Relaxed surfaces of Al7C3N3 (P63mc)

Miller indices refer to the conventional cell with roughly a = 3.2 Å, c = 31.7 Å. A slab's termination, or an adsorbate's site, needn't be the most stable one. Unless it was free, the lattice is the bulk crystal's, which may come from another functional.

A (0001) slab (14 Al, 6 C and 6 N atoms), relaxed in r2SCAN with the first 22 atoms held:
26
Lattice="3.2323 0 0 -1.6161 2.7993 0 0 0 43.943" pbc="T T F"
Al 0 0 5.745
C 0 1.866 6.027
Al 0 1.866 7.991
N 0 0 8.671
Al 0 0 10.506
N 0 1.866 11.16
Al 0 1.866 12.996
C 0 0 13.95
Al 1.616 0.933 14.962
N 1.616 0.933 16.77
Al 0 0 17.492
C 0 0 19.406
Al 1.616 0.933 19.804
Al 0 0 21.639
C 1.616 0.933 21.981
Al 1.616 0.933 23.925
N 0 0 24.599
Al 0 0 26.435
N 1.616 0.933 27.089
Al 1.616 0.933 28.925
C 0 0 29.879
Al 0 1.866 30.891
N 0 1.866 32.703
Al 0 0 33.421
C 0 0 35.355
Al 0 1.866 35.636

A (0001) slab with O added as an adsorbate (42 Al, 18 C, 18 N and 1 O atoms), relaxed in r2SCAN with the first 66 atoms held:
79
Lattice="0 5.5985 0 -4.8484 2.7993 0 0 0 43.943" pbc="T T F"
Al 0 0 5.745
Al -1.616 2.799 5.745
Al -3.232 5.599 5.745
C -3.232 1.866 6.027
C 0 1.866 6.027
C -1.616 4.665 6.027
Al -3.232 1.866 7.991
Al 0 1.866 7.991
Al -1.616 4.665 7.991
N 0 0 8.671
N -1.616 2.799 8.671
N -3.232 5.599 8.671
Al 0 0 10.506
Al -1.616 2.799 10.506
Al -3.232 5.599 10.506
N -3.232 1.866 11.16
N 0 1.866 11.16
N -1.616 4.665 11.16
Al -3.232 1.866 12.996
Al 0 1.866 12.996
Al -1.616 4.665 12.996
C 0 0 13.95
C -1.616 2.799 13.95
C -3.232 5.599 13.95
Al -1.616 0.933 14.962
Al -3.232 3.732 14.962
Al 0 3.732 14.962
N -1.616 0.933 16.77
N -3.232 3.732 16.77
N 0 3.732 16.77
Al 0 0 17.492
Al -1.616 2.799 17.492
Al -3.232 5.599 17.492
C 0 0 19.406
C -1.616 2.799 19.406
C -3.232 5.599 19.406
Al -1.616 0.933 19.804
Al -3.232 3.732 19.804
Al 0 3.732 19.804
Al 0 0 21.639
Al -1.616 2.799 21.639
Al -3.232 5.599 21.639
C -1.616 0.933 21.981
C -3.232 3.732 21.981
C 0 3.732 21.981
Al -1.616 0.933 23.925
Al -3.232 3.732 23.925
Al 0 3.732 23.925
N 0 0 24.599
N -1.616 2.799 24.599
N -3.232 5.599 24.599
Al 0 0 26.435
Al -1.616 2.799 26.435
Al -3.232 5.599 26.435
N -1.616 0.933 27.089
N -3.232 3.732 27.089
N 0 3.732 27.089
Al -1.616 0.933 28.925
Al -3.232 3.732 28.925
Al 0 3.732 28.925
C 0 0 29.879
C -1.616 2.799 29.879
C -3.232 5.599 29.879
Al -3.232 1.866 30.891
Al 0 1.866 30.891
Al -1.616 4.665 30.891
N -0.004 1.871 32.693
N -1.615 4.666 32.726
N -3.23 7.459 32.693
Al -4.818 2.817 33.372
Al -1.627 2.764 33.443
Al -3.268 5.607 33.443
C -0.202 5.482 35.235
C -1.73 2.698 35.383
C -3.377 5.55 35.383
Al -1.813 4.552 35.651
Al -0.109 1.783 35.757
Al -3.358 7.412 35.757
O -4.475 3.015 36.667

A (0001) slab with O added as an adsorbate (42 Al, 18 C, 18 N and 1 O atoms), relaxed in r2SCAN with the first 66 atoms held:
79
Lattice="0 5.5985 0 -4.8484 2.7993 0 0 0 43.943" pbc="T T F"
Al -3.232 1.866 5.809
Al 0 1.866 5.809
Al -1.616 4.665 5.809
C 0 0 6.09
C -1.616 2.799 6.09
C -3.232 5.599 6.09
Al 0 0 8.024
Al -1.616 2.799 8.024
Al -3.232 5.599 8.024
N -3.232 1.866 8.745
N 0 1.866 8.745
N -1.616 4.665 8.745
Al -3.232 1.866 10.552
Al 0 1.866 10.552
Al -1.616 4.665 10.552
C 0 0 11.564
C -1.616 2.799 11.564
C -3.232 5.599 11.564
Al -1.616 0.933 12.518
Al -3.232 3.732 12.518
Al 0 3.732 12.518
N -1.616 0.933 14.354
N -3.232 3.732 14.354
N 0 3.732 14.354
Al 0 0 15.008
Al -1.616 2.799 15.008
Al -3.232 5.599 15.008
N 0 0 16.844
N -1.616 2.799 16.844
N -3.232 5.599 16.844
Al -1.616 0.933 17.518
Al -3.232 3.732 17.518
Al 0 3.732 17.518
C -1.616 0.933 19.462
C -3.232 3.732 19.462
C 0 3.732 19.462
Al 0 0 19.804
Al -1.616 2.799 19.804
Al -3.232 5.599 19.804
Al -1.616 0.933 21.639
Al -3.232 3.732 21.639
Al 0 3.732 21.639
C 0 0 22.037
C -1.616 2.799 22.037
C -3.232 5.599 22.037
Al 0 0 23.951
Al -1.616 2.799 23.951
Al -3.232 5.599 23.951
N -1.616 0.933 24.673
N -3.232 3.732 24.673
N 0 3.732 24.673
Al -1.616 0.933 26.481
Al -3.232 3.732 26.481
Al 0 3.732 26.481
C 0 0 27.493
C -1.616 2.799 27.493
C -3.232 5.599 27.493
Al -3.232 1.866 28.447
Al 0 1.866 28.447
Al -1.616 4.665 28.447
N -3.232 1.866 30.283
N 0 1.866 30.283
N -1.616 4.665 30.283
Al 0 0 30.937
Al -1.616 2.799 30.937
Al -3.232 5.599 30.937
N -4.846 2.798 32.798
N -1.616 2.802 32.761
N -3.235 5.597 32.761
Al -3.202 1.849 33.407
Al -0.006 1.902 33.469
Al -1.651 4.653 33.469
C -3.429 1.98 35.307
C -0.102 1.97 35.431
C -1.757 4.702 35.431
Al -0.198 0.114 35.689
Al -1.727 2.844 35.822
Al -3.327 5.672 35.822
O -2.853 1.647 36.735

A (10-10) slab (56 Al, 24 C and 24 N atoms), relaxed in r2SCAN:
104
Lattice="3.2323 0 0 0 31.8576 0 0 0 24.1839" pbc="T T F"
C 0 20.574 6.847
Al 0 18.609 6.851
Al 0 13.524 7.276
N 0 15.263 7.259
Al 0 22.389 7.316
Al 0 27.367 7.341
N 0 25.614 7.368
C 1.616 1.957 7.648
Al 1.616 3.937 7.649
C 1.616 17.997 7.666
Al 1.616 16.025 7.833
Al 1.616 20.27 7.851
C 1.616 12.519 8.017
N 1.616 23.11 8.04
Al 1.616 24.982 8.04
Al 1.616 0.165 8.126
N 1.616 7.204 8.08
C 1.616 28.354 8.056
Al 1.616 8.918 8.338
C 0 4.495 8.487
Al 0 2.293 8.659
Al 0 6.485 8.692
Al 0 11.55 8.837
Al 0 29.395 8.841
N 0 31.223 8.826
N 0 9.711 8.908
Al 1.616 18.361 9.669
Al 1.616 13.565 9.789
C 1.616 20.491 9.784
N 1.616 15.374 9.88
Al 1.616 22.425 9.916
Al 1.616 27.402 9.868
N 1.616 25.567 9.97
Al 0 4.172 10.491
C 0 1.993 10.585
Al 0 0.083 10.737
N 0 7.136 10.68
C 0 12.493 10.716
Al 0 16.052 10.699
C 0 17.978 10.671
Al 0 8.976 10.763
Al 0 20.127 10.769
N 0 23.075 10.792
Al 0 24.927 10.783
C 0 28.422 10.751
C 1.616 4.519 11.476
Al 1.616 6.47 11.532
Al 1.616 2.398 11.582
N 1.616 9.676 11.565
Al 1.616 11.531 11.595
N 1.616 31.241 11.587
Al 1.616 29.421 11.654
Al 0 13.492 12.53
N 0 15.312 12.597
Al 0 18.327 12.602
N 0 25.605 12.619
Al 0 27.46 12.589
C 0 20.448 12.708
Al 0 22.399 12.652
Al 1.616 4.199 13.415
N 1.616 7.146 13.392
Al 1.616 8.999 13.401
C 1.616 12.494 13.433
Al 1.616 16.012 13.447
Al 1.616 24.905 13.421
Al 1.616 0.123 13.485
C 1.616 2.049 13.512
N 1.616 23.065 13.504
C 1.616 28.422 13.468
C 1.616 17.922 13.599
Al 1.616 20.101 13.693
N 0 9.638 14.214
Al 0 6.496 14.268
Al 0 11.473 14.316
N 0 31.303 14.304
C 0 4.562 14.4
Al 0 29.494 14.395
Al 0 2.432 14.514
Al 1.616 13.466 15.343
N 1.616 25.64 15.276
Al 1.616 27.478 15.347
N 1.616 15.294 15.358
Al 1.616 18.222 15.525
Al 1.616 22.413 15.492
C 1.616 20.424 15.697
Al 0 24.846 15.846
N 0 7.181 16.144
Al 0 9.053 16.144
C 0 12.425 16.128
Al 0 16.094 16.058
N 0 23.133 16.104
C 0 28.448 16.167
Al 0 4.341 16.333
Al 0 0.096 16.351
C 0 2.068 16.518
C 0 17.886 16.536
Al 0 19.866 16.535
N 1.616 9.685 16.816
Al 1.616 11.438 16.843
Al 1.616 6.46 16.868
Al 1.616 29.452 16.908
N 1.616 31.192 16.925
Al 1.616 2.68 17.333
C 1.616 4.645 17.336
